Relaxed point defects in Mg3N2 (Ia-3)

Each is one defect in a periodic cell, named by the atoms that it adds and removes. Nearby atoms may have rearranged, and its site needn't be the most stable one. Unless it was free, the lattice is the bulk crystal's, which may come from another functional.

O in place of one N atom (Mg48N31O, charge +1), relaxed in r2SCAN:
80
Lattice="0 0 -9.9319 0 9.9319 0 9.9319 0 0" pbc="T T T"
N 0.015 0.004 -9.92
N 2.483 2.785 -9.929
N 4.96 4.965 -9.928
N 7.445 7.14 -9.927
N 2.492 7.779 -9.905
N 4.953 9.931 -9.911
Mg 3.624 1.346 -9.009
Mg 6.346 3.65 -8.975
Mg 1.383 6.272 -8.96
Mg 8.546 8.618 -8.962
Mg 4.039 8.504 -8.659
Mg 8.965 1.384 -8.622
Mg 0.967 3.585 -8.623
Mg 3.644 4.004 -8.55
Mg 8.62 5.935 -8.554
Mg 5.941 6.341 -8.616
Mg 1.294 8.941 -8.574
Mg 6.299 0.965 -8.547
N 4.95 2.461 -7.762
N 0.018 7.46 -7.757
N 7.133 4.967 -7.452
O 2.771 9.929 -7.451
N 7.769 9.928 -7.451
N 2.168 4.967 -7.45
N 0.02 2.467 -7.143
N 4.949 7.47 -7.14
Mg 8.62 3.99 -6.353
Mg 6.299 8.967 -6.352
Mg 1.297 0.987 -6.329
Mg 5.943 3.59 -6.287
Mg 3.648 5.923 -6.349
Mg 0.962 6.341 -6.277
Mg 8.964 8.543 -6.277
Mg 4.035 1.425 -6.244
Mg 8.546 1.31 -5.939
Mg 1.385 3.657 -5.941
Mg 6.346 6.278 -5.929
Mg 3.623 8.585 -5.894
N 4.953 0 -4.99
N 2.492 2.149 -4.996
N 7.447 2.788 -4.976
N 4.962 4.961 -4.972
N 9.93 4.959 -4.969
N 2.484 7.143 -4.974
N 7.443 7.762 -4.968
N 0.015 9.928 -4.98
Mg 6.351 1.314 -3.996
Mg 3.581 3.648 -4
Mg 8.549 6.28 -3.996
Mg 1.378 8.61 -3.997
Mg 8.96 3.582 -3.651
Mg 5.936 8.543 -3.65
Mg 3.648 0.96 -3.579
Mg 0.968 1.378 -3.65
Mg 6.281 3.994 -3.587
Mg 1.304 5.934 -3.585
Mg 3.998 6.339 -3.649
Mg 8.618 8.958 -3.587
N 4.958 2.475 -2.801
N 0.001 7.453 -2.792
N 2.789 4.966 -2.486
N 7.757 4.966 -2.486
N 2.169 9.929 -2.487
N 7.133 9.929 -2.485
N -0.001 2.478 -2.174
N 4.957 7.451 -2.168
Mg 8.617 0.968 -1.382
Mg 1.308 3.999 -1.385
Mg 6.279 5.933 -1.383
Mg 3.649 8.966 -1.393
Mg 5.936 1.382 -1.321
Mg 3.994 3.59 -1.324
Mg 8.959 6.35 -1.316
Mg 0.967 8.554 -1.317
Mg 1.381 1.316 -0.979
Mg 8.545 3.653 -0.974
Mg 3.582 6.28 -0.966
Mg 6.35 8.613 -0.974
N 7.444 2.166 -0.001
N 0.001 4.967 -0.001

O in place of one N atom (Mg48N31O, charge +1), relaxed in HSE06:
80
Lattice="0 0 -9.9319 0 9.9319 0 9.9319 0 0" pbc="T T T"
N 0.016 0.005 -9.919
N 7.445 2.173 -9.931
N 2.483 2.779 -9.924
N 4.959 4.966 -9.928
N 7.447 7.144 -9.93
N 2.49 7.773 -9.907
N 4.952 9.929 -9.911
Mg 3.627 1.344 -9.007
Mg 6.343 3.651 -8.971
Mg 1.382 6.271 -8.956
Mg 8.547 8.62 -8.959
Mg 4.034 8.506 -8.662
Mg 8.961 1.381 -8.62
Mg 0.968 3.585 -8.623
Mg 3.647 4.004 -8.552
Mg 8.621 5.936 -8.557
Mg 5.947 6.337 -8.617
Mg 1.293 8.936 -8.577
Mg 6.296 0.97 -8.549
N 4.947 2.462 -7.755
N 0.016 7.459 -7.752
O 2.762 0 -7.451
N 2.174 4.963 -7.451
N 7.141 4.965 -7.452
N 7.758 9.929 -7.449
N 4.948 7.468 -7.15
N 0.018 2.469 -7.147
Mg 1.292 0.99 -6.328
Mg 5.946 3.593 -6.287
Mg 8.62 3.989 -6.348
Mg 3.646 5.927 -6.347
Mg 0.968 6.34 -6.279
Mg 8.961 8.546 -6.28
Mg 6.295 8.962 -6.349
Mg 4.035 1.425 -6.241
Mg 8.547 1.308 -5.941
Mg 1.384 3.658 -5.943
Mg 6.344 6.278 -5.933
Mg 3.629 8.585 -5.898
N 4.952 0.001 -4.991
N 2.49 2.152 -4.998
N 7.447 2.783 -4.975
N 0.002 4.962 -4.97
N 4.96 4.962 -4.974
N 2.483 7.153 -4.974
N 7.446 7.758 -4.968
N 0.016 9.924 -4.983
Mg 6.349 1.315 -3.993
Mg 3.584 3.647 -3.997
Mg 8.548 6.276 -3.996
Mg 1.377 8.612 -3.991
Mg 0.97 1.373 -3.651
Mg 8.96 3.585 -3.654
Mg 5.939 8.544 -3.654
Mg 3.649 0.964 -3.581
Mg 6.278 3.992 -3.589
Mg 1.308 5.936 -3.586
Mg 3.993 6.337 -3.649
Mg 8.619 8.958 -3.587
N 4.958 2.474 -2.793
N 9.931 7.45 -2.79
N 2.784 4.964 -2.484
N 7.753 4.966 -2.485
N 2.177 9.931 -2.486
N 7.135 9.928 -2.484
N 0.001 2.479 -2.182
N 4.96 7.453 -2.174
Mg 8.618 0.973 -1.381
Mg 1.308 3.995 -1.382
Mg 6.276 5.934 -1.383
Mg 3.649 8.962 -1.392
Mg 5.939 1.381 -1.317
Mg 3.991 3.59 -1.321
Mg 8.959 6.346 -1.315
Mg 0.968 8.557 -1.319
Mg 1.379 1.317 -0.981
Mg 8.549 3.652 -0.977
Mg 3.585 6.281 -0.971
Mg 6.349 8.615 -0.974
N 0.002 4.966 0

Bi in place of one Mg atom (BiMg47N32, charge +3), loosely relaxed in r2SCAN:
80
Lattice="0 0 -9.9319 0 9.9319 0 9.9319 0 0" pbc="T T T"
N 2.481 2.8 -9.921
Mg 3.618 1.329 -8.966
Mg 1.392 6.277 -8.963
Mg 8.546 8.616 -8.978
Mg 6.332 3.652 -8.946
Mg 6.287 0.965 -8.559
Mg 8.954 1.394 -8.622
Mg 0.964 3.599 -8.614
Mg 8.608 5.937 -8.553
Mg 5.936 6.35 -8.622
Mg 4.015 8.549 -8.621
Mg 1.327 8.932 -8.56
Mg 3.652 4.006 -8.546
N 4.97 2.476 -7.754
N 0.009 7.451 -7.767
N 2.166 4.968 -7.453
N 7.14 4.966 -7.45
N 2.808 9.929 -7.466
N 7.771 9.928 -7.449
N 0.003 2.481 -7.136
N 4.966 7.451 -7.138
Mg 1.311 0.99 -6.551
Mg 8.615 4.01 -6.355
Mg 3.66 5.929 -6.359
Mg 6.266 8.959 -6.361
Mg 4.072 1.309 -6.325
Mg 5.937 3.589 -6.279
Mg 0.978 6.355 -6.288
Mg 8.89 8.484 -6.334
Mg 8.489 1.339 -5.996
Mg 1.363 3.711 -5.98
Mg 6.347 6.277 -5.947
Mg 3.583 8.591 -5.949
N 0.014 0 -4.985
N 2.491 2.201 -4.982
N 7.471 2.795 -4.956
N 0.006 4.953 -4.958
N 4.966 4.961 -4.968
N 2.487 7.117 -4.973
N 7.458 7.772 -4.972
N 4.972 9.929 -4.969
Mg 6.399 1.317 -3.994
Mg 3.63 3.694 -3.968
Mg 8.549 6.287 -4.014
Mg 1.383 8.496 -4.01
Bi 0.952 1.434 -3.682
Mg 8.894 3.669 -3.662
Mg 4 6.356 -3.66
Mg 5.926 8.541 -3.661
Mg 3.8 0.939 -3.561
Mg 6.267 4.007 -3.581
Mg 1.319 5.892 -3.586
Mg 8.572 8.903 -3.549
N 4.968 2.479 -2.804
N 0.007 7.457 -2.808
N 2.159 0.038 -2.516
N 7.15 0.005 -2.488
N 2.796 4.948 -2.485
N 7.758 4.973 -2.486
N 4.95 7.464 -2.18
N 9.926 2.521 -2.124
Mg 6.271 5.948 -1.386
Mg 3.676 8.936 -1.351
Mg 8.561 0.927 -1.314
Mg 5.927 1.389 -1.317
Mg 4.015 3.583 -1.304
Mg 1.359 4.066 -1.314
Mg 8.948 6.359 -1.326
Mg 0.927 8.509 -1.286
Mg 3.59 6.277 -0.971
Mg 6.348 8.615 -0.974
Mg 8.453 3.725 -0.919
Mg 1.391 1.301 -0.797
N 0.001 0.003 -0.003
N 4.963 0.01 -0.016
N 7.456 2.173 -0.005
N 4.968 4.965 -0.003
N 9.922 4.957 -0.011
N 7.455 7.141 -0.011
N 2.472 7.777 -0.029

Bi in place of one Mg atom (BiMg47N32, charge +1), relaxed in r2SCAN:
80
Lattice="0 0 -9.9319 0 9.9319 0 9.9319 0 0" pbc="T T T"
N 7.42 2.179 -9.91
N 2.496 2.803 -9.913
N 0.001 5.009 -9.91
N 0 9.924 -9.925
Mg 3.613 1.322 -8.981
Mg 1.384 6.293 -8.967
Mg 8.555 8.618 -8.975
Mg 6.327 3.65 -8.947
Mg 6.284 0.97 -8.568
Mg 8.951 1.389 -8.624
Mg 0.967 3.608 -8.618
Mg 3.657 3.997 -8.55
Mg 5.948 6.345 -8.625
Mg 4.012 8.548 -8.647
Mg 1.325 8.937 -8.574
Mg 8.625 5.948 -8.543
N 4.986 2.482 -7.77
N 0.014 7.446 -7.77
N 2.183 4.982 -7.461
N 2.827 9.911 -7.495
N 7.751 9.918 -7.464
N 7.158 4.961 -7.445
N 4.971 7.444 -7.159
N 0.023 2.471 -7.143
Mg 1.357 0.965 -6.513
Mg 3.671 5.935 -6.357
Mg 6.28 8.945 -6.359
Mg 4.086 1.331 -6.337
Mg 5.948 3.583 -6.277
Mg 8.635 3.984 -6.328
Mg 0.987 6.354 -6.288
Mg 8.921 8.482 -6.327
Mg 8.538 1.29 -5.983
Mg 1.419 3.684 -5.981
Mg 3.596 8.601 -5.962
Mg 6.355 6.272 -5.947
N 2.665 2.219 -5.105
N 0.022 9.789 -5.086
N 7.479 2.777 -4.952
N 0.018 4.955 -4.954
N 4.993 4.978 -4.965
N 2.501 7.131 -4.971
N 7.45 7.743 -4.973
N 4.989 9.913 -4.976
Mg 6.382 1.309 -3.992
Mg 3.653 3.681 -4.012
Mg 8.557 6.278 -4.001
Mg 1.371 8.557 -4.039
Bi 0.862 1.564 -3.78
Mg 4.005 6.353 -3.665
Mg 5.945 8.542 -3.668
Mg 3.73 0.987 -3.64
Mg 8.926 3.642 -3.589
Mg 6.289 4.001 -3.581
Mg 1.326 5.918 -3.589
Mg 8.608 8.919 -3.598
N 4.977 2.483 -2.798
N 0.011 7.453 -2.8
N 2.137 0.079 -2.551
N 7.17 0.004 -2.494
N 2.79 4.945 -2.492
N 7.751 4.985 -2.47
N 4.956 7.468 -2.19
N 9.866 2.555 -1.908
Mg 6.273 5.953 -1.382
Mg 3.661 8.969 -1.393
Mg 8.58 0.981 -1.316
Mg 5.932 1.393 -1.317
Mg 3.995 3.585 -1.316
Mg 1.317 4.051 -1.309
Mg 8.957 6.363 -1.31
Mg 0.936 8.554 -1.316
Mg 3.59 6.285 -0.986
Mg 6.349 8.626 -0.984
Mg 1.342 1.35 -0.865
Mg 8.508 3.704 -0.879
N 2.475 7.778 -0.052
N 4.963 0.006 -0.032
N 4.965 4.974 -0.006
N 7.446 7.151 -0.008

Bi in place of one Mg atom (BiMg47N32, charge -1), loosely relaxed in r2SCAN:
80
Lattice="0 0 -9.9319 0 9.9319 0 9.9319 0 0" pbc="T T T"
N 0.004 0.002 -9.891
N 7.399 2.172 -9.911
N 2.504 2.815 -9.886
N 4.963 4.972 -9.92
N 9.922 5.024 -9.872
Mg 3.602 1.313 -8.962
Mg 1.367 6.302 -8.95
Mg 8.553 8.614 -8.986
Mg 6.317 3.638 -8.937
Mg 6.273 0.959 -8.571
Mg 8.952 1.387 -8.634
Mg 0.962 3.615 -8.579
Mg 5.938 6.337 -8.612
Mg 3.987 8.545 -8.629
Mg 3.65 3.989 -8.523
Mg 8.618 5.938 -8.53
Mg 1.296 8.958 -8.51
N 5.001 2.48 -7.781
N 9.917 7.407 -7.786
N 2.838 9.911 -7.482
N 7.712 9.892 -7.482
N 2.177 4.981 -7.439
N 7.148 4.953 -7.43
N 0.001 2.476 -7.151
N 4.959 7.427 -7.149
Mg 1.406 0.99 -6.367
Mg 8.88 8.419 -6.355
Mg 4.095 1.341 -6.337
Mg 5.928 3.568 -6.259
Mg 8.625 3.958 -6.31
Mg 3.659 5.918 -6.333
Mg 0.974 6.342 -6.281
Mg 6.255 8.947 -6.345
Mg 8.585 1.243 -6.007
Mg 3.579 8.602 -5.951
Mg 1.389 3.623 -5.888
Mg 6.341 6.265 -5.929
N 0.101 9.64 -5.329
N 2.732 2.255 -5.167
N 9.927 4.982 -4.956
N 2.513 7.1 -4.961
N 7.42 7.738 -4.954
N 4.966 9.9 -4.975
N 7.473 2.743 -4.941
N 5.004 4.979 -4.946
Mg 1.367 8.534 -4.061
Mg 6.325 1.292 -3.983
Mg 3.635 3.661 -4.02
Mg 8.55 6.288 -3.984
Mg 3.593 1.031 -3.677
Bi 0.43 1.255 -3.564
Mg 9.009 3.657 -3.564
Mg 6.301 3.978 -3.564
Mg 1.323 5.907 -3.579
Mg 4.005 6.333 -3.641
Mg 5.91 8.546 -3.647
Mg 8.609 8.939 -3.553
N 4.964 2.495 -2.782
N 0.016 7.414 -2.787
N 2.222 0.017 -2.504
N 2.793 4.959 -2.468
N 7.744 4.988 -2.46
N 7.057 9.912 -2.465
N 4.949 7.439 -2.167
N 9.872 2.68 -1.815
Mg 8.582 0.962 -1.354
Mg 6.267 5.945 -1.375
Mg 3.659 8.967 -1.388
Mg 5.9 1.371 -1.314
Mg 3.987 3.588 -1.309
Mg 1.314 4.08 -1.281
Mg 8.967 6.359 -1.295
Mg 0.938 8.608 -1.339
Mg 3.581 6.287 -0.962
Mg 6.321 8.615 -0.965
Mg 1.348 1.378 -0.858
Mg 8.494 3.716 -0.847
N 7.432 7.142 0.001
N 2.468 7.768 -0.018
N 4.951 9.922 -0.002

Bi in place of one Mg atom (BiMg47N32, atomic moments summing to 0.7 μB), relaxed in r2SCAN:
80
Lattice="0 0 -9.9319 0 9.9319 0 9.9319 0 0" pbc="T T T"
N 7.414 2.176 -9.91
N 9.925 5.013 -9.909
N 7.45 7.146 -9.928
N 2.506 7.73 -9.925
Mg 3.608 1.306 -8.996
Mg 1.382 6.283 -8.953
Mg 8.566 8.62 -8.971
Mg 6.322 3.642 -8.948
Mg 6.291 0.967 -8.564
Mg 8.959 1.386 -8.633
Mg 0.961 3.594 -8.642
Mg 3.648 3.981 -8.551
Mg 5.944 6.34 -8.622
Mg 4.018 8.536 -8.624
Mg 1.333 8.935 -8.572
Mg 8.623 5.952 -8.539
N 4.988 2.476 -7.785
N 0.008 7.454 -7.767
N 2.179 4.987 -7.47
N 7.146 4.966 -7.451
N 2.83 9.907 -7.494
N 7.759 9.926 -7.455
N 0.007 2.487 -7.178
N 4.979 7.442 -7.147
Mg 1.372 0.996 -6.51
Mg 3.662 5.937 -6.354
Mg 4.095 1.33 -6.345
Mg 5.925 3.589 -6.281
Mg 8.616 3.99 -6.335
Mg 0.981 6.377 -6.282
Mg 8.934 8.509 -6.315
Mg 6.286 8.953 -6.35
Mg 8.569 1.316 -5.954
Mg 1.39 3.701 -5.999
Mg 3.594 8.604 -5.951
Mg 6.354 6.279 -5.941
N 2.696 2.277 -5.208
N 0.037 9.81 -5.073
N 7.426 2.791 -4.972
N 4.985 4.991 -4.965
N 9.924 5.001 -4.976
N 2.498 7.137 -4.971
N 7.451 7.758 -4.97
N 4.976 9.911 -4.973
Mg 6.345 1.315 -4
Mg 3.642 3.674 -4.032
Mg 8.552 6.296 -3.996
Mg 1.406 8.605 -3.99
Bi 0.869 1.698 -3.817
Mg 3.999 6.359 -3.658
Mg 5.947 8.544 -3.659
Mg 3.657 0.957 -3.607
Mg 8.897 3.644 -3.611
Mg 6.269 4.006 -3.584
Mg 1.314 5.938 -3.597
Mg 8.63 8.942 -3.592
N 4.959 2.477 -2.798
N 0.003 7.451 -2.789
N 7.164 0.009 -2.495
N 2.777 4.948 -2.497
N 7.735 4.995 -2.476
N 2.261 9.81 -2.448
N 4.988 7.435 -2.179
N 9.817 2.581 -1.904
Mg 6.273 5.946 -1.376
Mg 3.707 8.91 -1.355
Mg 8.589 0.989 -1.326
Mg 5.926 1.381 -1.317
Mg 3.979 3.573 -1.325
Mg 1.296 4.039 -1.323
Mg 8.957 6.369 -1.308
Mg 0.998 8.521 -1.308
Mg 1.378 1.307 -0.972
Mg 3.591 6.258 -0.971
Mg 6.374 8.619 -0.979
Mg 8.485 3.713 -0.886
N 2.489 2.788 0
N 4.966 4.959 -0.005
N 0.009 9.915 -0.004
N 4.99 9.915 -0.008

Bi in place of one Mg atom (BiMg47N32, charge +2, atomic moments summing to 0.7 μB), loosely relaxed in r2SCAN:
80
Lattice="0 0 -9.9319 0 9.9319 0 9.9319 0 0" pbc="T T T"
N 7.438 2.171 -9.919
N 2.488 2.803 -9.913
N 9.925 4.977 -9.921
N 0.001 9.928 -9.929
Mg 3.614 1.324 -8.973
Mg 1.388 6.28 -8.962
Mg 8.55 8.613 -8.975
Mg 6.329 3.647 -8.944
Mg 6.285 0.961 -8.56
Mg 8.952 1.387 -8.618
Mg 0.964 3.6 -8.61
Mg 5.941 6.346 -8.622
Mg 4.015 8.544 -8.633
Mg 1.325 8.932 -8.565
Mg 3.656 4 -8.545
Mg 8.615 5.939 -8.546
N 4.977 2.474 -7.758
N 0.011 7.444 -7.768
N 2.173 4.969 -7.452
N 2.818 9.917 -7.482
N 7.762 9.919 -7.454
N 7.148 4.959 -7.447
N 0.014 2.471 -7.136
N 4.968 7.444 -7.145
Mg 1.332 0.97 -6.532
Mg 3.666 5.926 -6.357
Mg 6.273 8.95 -6.36
Mg 4.073 1.316 -6.328
Mg 5.945 3.581 -6.276
Mg 8.625 3.993 -6.342
Mg 0.98 6.351 -6.287
Mg 8.91 8.482 -6.327
Mg 8.514 1.311 -5.985
Mg 1.391 3.69 -5.975
Mg 3.587 8.592 -5.955
Mg 6.351 6.269 -5.944
N 2.584 2.198 -5.049
N 7.479 2.784 -4.95
N 0.012 4.948 -4.954
N 4.978 4.963 -4.966
N 2.494 7.117 -4.972
N 7.453 7.754 -4.973
N 0.023 9.843 -5.048
N 4.98 9.92 -4.971
Mg 6.391 1.309 -3.993
Mg 3.638 3.683 -3.988
Mg 8.552 6.279 -4.008
Mg 1.38 8.523 -4.026
Bi 0.894 1.507 -3.742
Mg 4.004 6.351 -3.663
Mg 5.936 8.538 -3.663
Mg 3.761 0.956 -3.598
Mg 8.918 3.647 -3.623
Mg 6.277 4.001 -3.579
Mg 1.323 5.899 -3.586
Mg 8.588 8.907 -3.574
N 4.971 2.475 -2.804
N 0.01 7.452 -2.807
N 7.16 0.003 -2.489
N 2.139 0.057 -2.533
N 2.796 4.943 -2.485
N 7.757 4.975 -2.479
N 4.951 7.464 -2.184
N 9.884 2.55 -1.976
Mg 6.273 5.948 -1.386
Mg 3.662 8.952 -1.374
Mg 8.568 0.949 -1.31
Mg 5.927 1.389 -1.315
Mg 4.008 3.58 -1.308
Mg 1.342 4.063 -1.306
Mg 8.953 6.359 -1.317
Mg 0.931 8.526 -1.3
Mg 3.591 6.28 -0.975
Mg 6.346 8.616 -0.978
Mg 8.472 3.716 -0.897
Mg 1.371 1.324 -0.827
N 4.962 0.005 -0.023
N 4.968 4.967 -0.004
N 7.45 7.143 -0.009
N 2.472 7.774 -0.036

Bi in place of one Mg atom (BiMg47N32, charge +3), relaxed in HSE06:
80
Lattice="0 0 -9.9319 0 9.9319 0 9.9319 0 0" pbc="T T T"
N 2.48 2.794 -9.918
Mg 3.622 1.329 -8.962
Mg 1.387 6.277 -8.963
Mg 8.55 8.616 -8.976
Mg 6.329 3.655 -8.941
Mg 6.287 0.967 -8.562
Mg 8.95 1.393 -8.621
Mg 0.963 3.602 -8.616
Mg 8.608 5.94 -8.56
Mg 5.939 6.348 -8.623
Mg 4.011 8.552 -8.622
Mg 1.327 8.927 -8.559
Mg 3.655 4.004 -8.545
N 0.007 7.452 -7.761
N 4.969 2.474 -7.745
N 2.802 0 -7.462
N 2.17 4.967 -7.456
N 7.145 4.968 -7.451
N 7.766 9.927 -7.448
N 0.002 2.484 -7.141
N 4.965 7.452 -7.145
Mg 1.309 0.997 -6.548
Mg 8.611 4.01 -6.355
Mg 3.66 5.93 -6.357
Mg 6.266 8.955 -6.356
Mg 4.069 1.306 -6.32
Mg 5.94 3.592 -6.277
Mg 0.978 6.353 -6.29
Mg 8.887 8.485 -6.333
Mg 8.492 1.34 -5.999
Mg 1.359 3.715 -5.983
Mg 6.342 6.277 -5.948
Mg 3.585 8.59 -5.949
N 0.023 0.016 -4.971
N 2.474 2.209 -4.971
N 7.471 2.789 -4.958
N 0.004 4.953 -4.96
N 4.964 4.961 -4.966
N 2.484 7.122 -4.974
N 7.461 7.766 -4.97
N 4.973 9.93 -4.968
Mg 6.4 1.317 -3.99
Mg 3.629 3.693 -3.964
Mg 8.552 6.283 -4.013
Mg 1.382 8.494 -4.003
Bi 0.975 1.419 -3.679
Mg 8.889 3.671 -3.665
Mg 3.995 6.353 -3.66
Mg 5.931 8.543 -3.663
Mg 3.81 0.942 -3.559
Mg 6.267 4.004 -3.586
Mg 1.317 5.89 -3.59
Mg 8.575 8.903 -3.549
N 4.97 2.481 -2.796
N 0.007 7.456 -2.804
N 2.167 0.045 -2.52
N 7.155 0.005 -2.488
N 2.788 4.946 -2.484
N 7.75 4.975 -2.485
N 0.001 2.503 -2.162
N 4.95 7.467 -2.187
Mg 6.266 5.951 -1.384
Mg 8.562 0.929 -1.313
Mg 5.933 1.388 -1.315
Mg 4.011 3.584 -1.301
Mg 1.358 4.057 -1.315
Mg 8.947 6.356 -1.325
Mg 0.929 8.512 -1.285
Mg 3.676 8.933 -1.349
Mg 3.593 6.274 -0.976
Mg 6.346 8.618 -0.977
Mg 8.455 3.727 -0.924
Mg 1.391 1.298 -0.799
N 0.002 0.005 -0.002
N 4.962 0.011 -0.018
N 7.457 2.183 -0.004
N 4.966 4.964 -0.003
N 9.922 4.955 -0.015
N 7.454 7.148 -0.015
N 2.472 7.771 -0.032

Bi in place of one Mg atom (BiMg47N32, charge +2, atomic moments summing to 0.7 μB), loosely relaxed in HSE06:
80
Lattice="0 0 -9.9319 0 9.9319 0 9.9319 0 0" pbc="T T T"
N 7.438 2.179 -9.92
N 2.487 2.795 -9.909
N 9.926 4.979 -9.925
N 0.001 9.929 -9.925
Mg 3.617 1.321 -8.969
Mg 1.387 6.282 -8.963
Mg 8.551 8.613 -8.969
Mg 6.329 3.65 -8.941
Mg 6.283 0.965 -8.562
Mg 8.948 1.388 -8.618
Mg 0.962 3.602 -8.614
Mg 5.945 6.341 -8.622
Mg 4.011 8.548 -8.636
Mg 1.327 8.927 -8.568
Mg 3.657 4 -8.547
Mg 8.617 5.941 -8.548
N 4.974 2.476 -7.753
N 0.013 7.445 -7.762
N 2.176 4.968 -7.455
N 2.816 9.918 -7.478
N 7.758 9.922 -7.452
N 7.155 4.959 -7.445
N 4.968 7.445 -7.154
N 0.013 2.474 -7.14
Mg 1.329 0.973 -6.538
Mg 3.667 5.928 -6.357
Mg 6.274 8.946 -6.358
Mg 4.07 1.317 -6.322
Mg 5.948 3.583 -6.275
Mg 8.625 3.992 -6.337
Mg 0.982 6.347 -6.285
Mg 8.911 8.488 -6.325
Mg 8.516 1.312 -5.987
Mg 1.389 3.693 -5.977
Mg 3.592 8.59 -5.956
Mg 6.349 6.271 -5.947
N 2.566 2.195 -5.037
N 0.014 4.946 -4.951
N 4.978 4.962 -4.965
N 2.494 7.121 -4.972
N 7.457 7.752 -4.969
N 0.036 9.854 -5.039
N 4.981 9.918 -4.97
N 7.478 2.777 -4.95
Mg 6.389 1.309 -3.99
Mg 3.638 3.681 -3.985
Mg 8.554 6.276 -4.008
Mg 1.38 8.519 -4.02
Bi 0.905 1.495 -3.734
Mg 4.001 6.347 -3.661
Mg 5.937 8.538 -3.664
Mg 3.767 0.959 -3.599
Mg 8.908 3.654 -3.625
Mg 6.276 3.998 -3.581
Mg 1.323 5.901 -3.587
Mg 8.593 8.907 -3.572
N 4.971 2.476 -2.796
N 0.008 7.451 -2.802
N 7.165 0 -2.49
N 2.14 0.067 -2.542
N 2.788 4.94 -2.486
N 7.749 4.979 -2.478
N 4.953 7.464 -2.188
N 9.89 2.538 -2.001
Mg 6.27 5.948 -1.382
Mg 3.663 8.95 -1.375
Mg 8.569 0.949 -1.308
Mg 5.932 1.387 -1.316
Mg 4.002 3.581 -1.307
Mg 1.34 4.054 -1.306
Mg 8.951 6.358 -1.316
Mg 0.931 8.533 -1.302
Mg 3.591 6.277 -0.98
Mg 6.346 8.619 -0.977
Mg 8.478 3.714 -0.906
Mg 1.365 1.323 -0.832
N 4.959 0.008 -0.028
N 4.966 4.966 -0.004
N 7.45 7.147 -0.01
N 2.472 7.771 -0.043

Bi in place of one Mg atom (BiMg47N32, charge +1), relaxed in HSE06:
80
Lattice="0 0 -9.9319 0 9.9319 0 9.9319 0 0" pbc="T T T"
N 7.42 2.179 -9.908
N 2.494 2.803 -9.91
N 0.002 5.012 -9.911
N 9.931 9.925 -9.921
Mg 3.613 1.324 -8.982
Mg 1.386 6.295 -8.967
Mg 8.554 8.617 -8.972
Mg 6.328 3.651 -8.948
Mg 4.013 8.548 -8.651
Mg 6.283 0.969 -8.567
Mg 8.949 1.39 -8.622
Mg 0.965 3.611 -8.618
Mg 3.657 4 -8.551
Mg 5.949 6.344 -8.626
Mg 1.325 8.937 -8.574
Mg 8.625 5.948 -8.544
N 4.985 2.483 -7.771
N 0.015 7.445 -7.769
N 2.184 4.981 -7.458
N 2.83 9.912 -7.493
N 7.751 9.92 -7.459
N 7.162 4.959 -7.446
N 4.971 7.445 -7.163
N 0.025 2.471 -7.145
Mg 1.357 0.965 -6.519
Mg 3.672 5.934 -6.357
Mg 6.281 8.944 -6.359
Mg 4.089 1.332 -6.335
Mg 5.95 3.581 -6.277
Mg 8.636 3.984 -6.325
Mg 0.985 6.352 -6.286
Mg 8.925 8.483 -6.325
Mg 8.541 1.293 -5.98
Mg 1.419 3.681 -5.977
Mg 3.598 8.599 -5.962
Mg 6.356 6.271 -5.948
N 2.659 2.211 -5.097
N 0.03 9.795 -5.08
N 0.021 4.952 -4.951
N 4.994 4.977 -4.966
N 2.502 7.13 -4.971
N 7.451 7.742 -4.972
N 4.991 9.911 -4.975
N 7.481 2.774 -4.95
Mg 6.385 1.308 -3.991
Mg 3.653 3.679 -4.012
Mg 8.558 6.276 -4.004
Mg 1.371 8.552 -4.04
Bi 0.861 1.568 -3.786
Mg 4.006 6.351 -3.665
Mg 5.945 8.54 -3.668
Mg 3.734 0.985 -3.64
Mg 8.928 3.64 -3.589
Mg 6.289 4 -3.581
Mg 1.328 5.915 -3.588
Mg 8.608 8.919 -3.597
N 4.978 2.481 -2.797
N 0.011 7.452 -2.801
N 2.117 0.098 -2.564
N 7.171 0.002 -2.493
N 2.79 4.944 -2.491
N 7.752 4.985 -2.472
N 4.954 7.469 -2.192
N 9.869 2.55 -1.915
Mg 6.273 5.951 -1.383
Mg 3.655 8.973 -1.399
Mg 8.579 0.979 -1.315
Mg 5.933 1.394 -1.317
Mg 3.994 3.585 -1.316
Mg 1.318 4.05 -1.31
Mg 8.957 6.363 -1.311
Mg 0.929 8.558 -1.317
Mg 3.589 6.286 -0.986
Mg 6.347 8.626 -0.983
Mg 1.337 1.353 -0.86
Mg 8.509 3.703 -0.877
N 2.473 7.782 -0.056
N 4.959 0.009 -0.037
N 4.964 4.975 -0.007
N 7.446 7.153 -0.009
